Relaxed structures: Immm CsO(010) on Fd-3m Si(111)

3 cells of CsO(010) on 8 of Si(111), with [001] along [10-1]; the film is strained by +3.6% and +2.6% in the plane and −2.4% along its normal. The learned potential PET-MAD placed the film on the substrate, for up to three pairs of terminations. DFT then relaxed up to 6 Å on each side of the interface, with the rest of the substrate held and the rest of the film rigid, and the same atoms of each slab alone.

The interface (36 Cs, 8 H, 36 O and 128 Si atoms), relaxed in r2SCAN+rVV10:
208
Lattice="7.6806 0 0 0 13.3032 0 0 0 57.6" pbc="T T F"
H 0.012 0.006 7.011
H 3.852 0.006 7.011
H 1.932 3.332 7.011
H 5.772 3.332 7.011
H 0.012 6.657 7.011
H 3.852 6.657 7.011
H 1.932 9.983 7.011
H 5.772 9.983 7.011
Si 0.009 0.004 8.505
Si 3.849 0.004 8.505
Si 1.929 3.33 8.505
Si 5.769 3.33 8.505
Si 0.009 6.655 8.505
Si 3.849 6.655 8.505
Si 1.929 9.981 8.505
Si 5.769 9.981 8.505
Si 1.928 1.111 9.262
Si 5.768 1.111 9.262
Si 0.008 4.437 9.262
Si 3.848 4.437 9.262
Si 1.928 7.763 9.262
Si 5.768 7.763 9.262
Si 0.008 11.088 9.262
Si 3.848 11.088 9.262
Si 1.929 1.112 11.611
Si 5.77 1.112 11.611
Si 0.009 4.438 11.611
Si 3.85 4.438 11.611
Si 1.929 7.764 11.611
Si 5.77 7.764 11.611
Si 0.009 11.09 11.611
Si 3.85 11.09 11.611
Si 0.01 2.22 12.39
Si 3.85 2.22 12.39
Si 1.93 5.546 12.39
Si 5.77 5.546 12.39
Si 0.01 8.872 12.39
Si 3.85 8.872 12.39
Si 1.93 12.198 12.39
Si 5.77 12.198 12.39
Si 0 2.217 14.737
Si 3.84 2.217 14.737
Si 1.92 5.543 14.737
Si 5.76 5.543 14.737
Si 0 8.869 14.737
Si 3.84 8.869 14.737
Si 1.92 12.195 14.737
Si 5.76 12.195 14.737
Si 0 0 15.521
Si 3.84 0 15.521
Si 1.92 3.326 15.521
Si 5.76 3.326 15.521
Si 0 6.652 15.521
Si 3.84 6.652 15.521
Si 1.92 9.977 15.521
Si 5.76 9.977 15.521
Si 0 0 17.872
Si 3.84 0 17.872
Si 1.92 3.326 17.872
Si 5.76 3.326 17.872
Si 0 6.652 17.872
Si 3.84 6.652 17.872
Si 1.92 9.977 17.872
Si 5.76 9.977 17.872
Si 1.92 1.109 18.656
Si 5.76 1.109 18.656
Si 0 4.434 18.656
Si 3.84 4.434 18.656
Si 1.92 7.76 18.656
Si 5.76 7.76 18.656
Si 0 11.086 18.656
Si 3.84 11.086 18.656
Si 1.92 1.109 21.008
Si 5.76 1.109 21.008
Si 0 4.434 21.008
Si 3.84 4.434 21.008
Si 1.92 7.76 21.008
Si 5.76 7.76 21.008
Si 0 11.086 21.008
Si 3.84 11.086 21.008
Si 0 2.217 21.792
Si 3.84 2.217 21.792
Si 1.92 5.543 21.792
Si 5.76 5.543 21.792
Si 0 8.869 21.792
Si 3.84 8.869 21.792
Si 1.92 12.195 21.792
Si 5.76 12.195 21.792
Si 0 2.217 24.144
Si 3.84 2.217 24.144
Si 1.92 5.543 24.144
Si 5.76 5.543 24.144
Si 0 8.869 24.144
Si 3.84 8.869 24.144
Si 1.92 12.195 24.144
Si 5.76 12.195 24.144
Si 0 0 24.928
Si 3.84 0 24.928
Si 1.92 3.326 24.928
Si 5.76 3.326 24.928
Si 0 6.652 24.928
Si 3.84 6.652 24.928
Si 1.92 9.977 24.928
Si 5.76 9.977 24.928
Si 3.832 0.015 27.294
Si 1.915 3.344 27.288
Si 5.786 3.329 27.299
Si 3.847 6.648 27.27
Si 7.667 6.641 27.29
Si 1.925 9.984 27.28
Si 5.756 9.992 27.282
Si 7.661 13.296 27.277
Si 1.893 1.126 28.046
Si 1.924 7.757 28.019
Si 5.751 1.116 28.099
Si 0.013 4.438 28.134
Si 3.855 4.427 28.052
Si 5.743 7.778 28.062
Si 0.004 11.087 28.058
Si 3.839 11.101 28.075
Si 1.859 1.089 30.433
Si 3.936 4.51 30.425
Si 1.886 7.692 30.374
Si 5.829 7.652 30.437
Si 7.635 11.027 30.391
Si 3.929 11.107 30.447
Si 5.808 0.947 30.506
Si 7.659 4.477 30.506
Si 3.882 2.21 30.7
Si 3.864 8.812 30.757
Si 0.017 8.831 31.136
Si 1.902 12.117 31.119
Si 7.63 2.244 31.269
Si 1.968 5.515 31.31
Si 5.789 5.552 31.453
Si 5.825 12.086 31.452
O 1.838 12.452 32.771
O 2.088 5.618 32.908
O 0.094 2.095 32.965
O 6.458 2.277 33.652
O 2.032 11.307 33.697
Cs 3.973 0.223 34.09
Cs 4.025 3.964 34.102
Cs 2.063 8.422 34.095
Cs 5.772 8.72 34.181
Cs 7.552 13.025 34.544
Cs 0.032 4.865 34.55
O 7.663 7.559 35.7
O 4.026 8.794 36.692
O 3.957 4.117 36.801
O 4.154 13.171 36.754
Cs 2.218 10.911 37.186
Cs 5.884 2.092 37.412
Cs 2.086 6.612 37.419
Cs 2.209 1.977 37.463
Cs 5.779 6.567 37.493
Cs 5.902 10.803 37.464
O 3.951 8.851 38.183
O 4.097 13.138 38.235
O 3.96 4.05 38.28
O 0.197 2.058 39.79
O 0.197 6.492 39.79
O 0.197 10.927 39.79
Cs 6.03 4.25 40.546
Cs 2.04 4.291 40.545
Cs 2.04 8.726 40.545
Cs 6.03 8.684 40.546
Cs 6.03 13.119 40.546
Cs 2.04 13.16 40.545
O 0.196 2.057 41.3
O 0.196 6.492 41.3
O 0.196 10.926 41.3
O 4.038 4.275 42.905
O 4.038 8.709 42.905
O 4.038 13.144 42.905
Cs 2.189 2.033 43.661
Cs 5.881 2.074 43.659
Cs 2.189 6.467 43.661
Cs 5.881 6.508 43.659
Cs 2.189 10.902 43.661
Cs 5.881 10.943 43.659
O 4.036 4.274 44.414
O 4.036 8.709 44.414
O 4.036 13.143 44.414
O 0.197 2.058 46.019
O 0.197 6.492 46.019
O 0.197 10.927 46.019
Cs 6.044 4.272 46.748
Cs 6.044 8.707 46.748
Cs 6.044 13.141 46.748
Cs 2.025 4.272 46.754
Cs 2.025 8.706 46.754
Cs 2.025 13.141 46.754
O 0.191 2.056 47.532
O 0.191 6.491 47.532
O 0.191 10.925 47.532
O 4.033 4.276 48.965
O 4.033 8.71 48.965
O 4.033 13.145 48.965
Cs 5.823 2.053 49.938
Cs 5.823 6.487 49.938
Cs 5.823 10.921 49.938
Cs 2.265 2.053 49.959
Cs 2.265 6.487 49.959
Cs 2.265 10.922 49.959
O 4.045 4.272 50.47
O 4.045 8.707 50.47
O 4.045 13.141 50.47

The strained slab of Immm CsO(010) alone (36 Cs and 36 O atoms), relaxed in r2SCAN+rVV10:
72
Lattice="7.6806 0 0 0 13.3032 0 0 0 30.24" pbc="T T F"
O 0.214 2.035 6.73
O 0.213 6.469 6.73
O 0.209 10.903 6.73
Cs 1.99 4.251 7.303
Cs 6.12 4.251 7.295
Cs 1.986 8.687 7.297
Cs 6.117 8.684 7.302
Cs 1.987 13.118 7.298
Cs 6.117 13.123 7.3
O 0.212 2.035 8.224
O 0.212 6.469 8.225
O 0.215 10.904 8.225
O 4.05 4.253 9.649
O 4.055 8.688 9.649
O 4.054 13.122 9.649
Cs 2.212 2.036 10.472
Cs 5.896 2.035 10.472
Cs 2.212 6.474 10.472
Cs 5.896 6.466 10.472
Cs 2.212 10.907 10.472
Cs 5.896 10.903 10.472
O 4.054 4.253 11.148
O 4.055 8.688 11.148
O 4.056 13.123 11.148
O 0.215 2.04 12.825
O 0.215 6.474 12.825
O 0.215 10.909 12.825
Cs 6.048 4.232 13.581
Cs 2.058 4.273 13.579
Cs 2.058 8.708 13.579
Cs 6.048 8.667 13.581
Cs 2.058 13.142 13.579
Cs 6.048 13.101 13.581
O 0.214 2.039 14.334
O 0.214 6.474 14.334
O 0.214 10.908 14.334
O 4.056 4.257 15.939
O 4.056 8.691 15.939
O 4.056 13.126 15.939
Cs 2.207 2.015 16.695
Cs 5.899 2.056 16.694
Cs 2.207 6.449 16.695
Cs 5.899 6.49 16.694
Cs 2.207 10.884 16.695
Cs 5.899 10.925 16.694
O 4.054 4.256 17.448
O 4.054 8.691 17.448
O 4.054 13.125 17.448
O 0.215 2.04 19.053
O 0.215 6.474 19.053
O 0.215 10.909 19.053
Cs 2.043 4.254 19.789
Cs 6.061 4.255 19.782
Cs 2.043 8.689 19.789
Cs 6.061 8.689 19.782
Cs 2.043 13.123 19.789
Cs 6.061 13.123 19.782
O 0.209 2.038 20.566
O 0.209 6.473 20.566
O 0.209 10.907 20.566
O 4.051 4.258 21.999
O 4.051 8.693 21.999
O 4.051 13.127 21.999
Cs 2.283 2.035 22.993
Cs 5.841 2.035 22.973
Cs 2.283 6.47 22.993
Cs 5.841 6.469 22.973
Cs 2.283 10.904 22.993
Cs 5.841 10.903 22.973
O 4.063 4.255 23.504
O 4.063 8.689 23.504
O 4.063 13.123 23.504
